Relaxed point defects in AuVO4 (P4/n)

Each is one defect in a periodic cell, named by the atoms that it adds and removes. Nearby atoms may have rearranged, and its site needn't be the most stable one. Unless it was free, the lattice is the bulk crystal's, which may come from another functional.

One O vacancy (Au12O47V12), relaxed in r2SCAN:
71
Lattice="6.4486 -6.4486 4.5481 -6.4486 -6.4486 -4.5481 -6.4486 -12.8973 -18.1925" pbc="T T T"
O -8.611 -19.007 -19.529
O -6.82 -18.222 -17.06
O -5.292 -15.914 -17.124
Au -4.907 -17.821 -16.961
O -9.464 -17.346 -16.976
Au -4.841 -23.689 -16.815
V -4.901 -14.534 -16.091
V -4.806 -21.183 -15.979
V -8.115 -17.792 -16.015
O -6.255 -21.032 -15.186
O -3.577 -14.937 -15.059
Au -8.106 -14.593 -15.094
O -7.683 -16.501 -14.98
O -6.212 -14.191 -15
O -3.591 -21.397 -14.83
O -2.095 -19.027 -14.849
O -4.518 -19.637 -12.473
O -3.028 -17.233 -12.437
Au -4.921 -17.72 -12.321
O -0.319 -17.553 -12.311
O -4.501 -13.204 -12.332
O -6.848 -11.726 -12.342
Au -4.934 -11.294 -12.344
O -5.346 -15.811 -12.242
V -1.732 -17.664 -11.387
V -4.952 -14.468 -11.27
V -8.142 -11.274 -11.313
O -2.059 -19.141 -10.614
O -3.594 -8.523 -10.487
Au -1.767 -14.61 -10.382
O -2.008 -12.663 -10.444
O -6.269 -14.014 -10.285
O -3.678 -14.808 -10.158
O -1.606 -16.526 -10.101
O 1.078 -15.83 -7.907
O -5.33 -9.346 -7.857
O -3.014 -17.28 -7.754
O -4.483 -13.172 -7.757
O -0.383 -11.712 -7.797
Au -4.902 -11.257 -7.765
O -2.988 -10.845 -7.815
O -4.476 -6.727 -7.835
V 1.526 -14.513 -6.902
V -1.688 -11.268 -6.785
V -4.914 -8.042 -6.828
O 0.239 -14.079 -5.851
O -1.236 -16.403 -5.775
Au -1.677 -14.496 -5.829
O -2.116 -12.585 -5.773
O -1.265 -9.945 -5.78
O -3.613 -8.492 -5.817
Au -1.716 -8.035 -5.813
O -6.222 -7.601 -5.805
O -2.147 -6.125 -5.739
O -0.372 -11.725 -3.273
O -2.995 -10.954 -3.311
O -4.59 -6.747 -3.343
O -0.363 -5.214 -3.282
O -2.902 -4.124 -3.263
Au 1.53 -11.268 -3.189
O 1.099 -9.355 -3.203
V -1.687 -11.286 -2.266
V -1.665 -4.758 -2.267
V 1.541 -8.039 -2.198
Au -1.696 -8.017 -1.363
O -1.269 -9.931 -1.313
O 2.852 -8.465 -1.17
O 0.231 -7.613 -1.181
O -1.208 -3.504 -1.18
O 1.948 -6.907 1.307
Au 4.783 -8.045 3.291
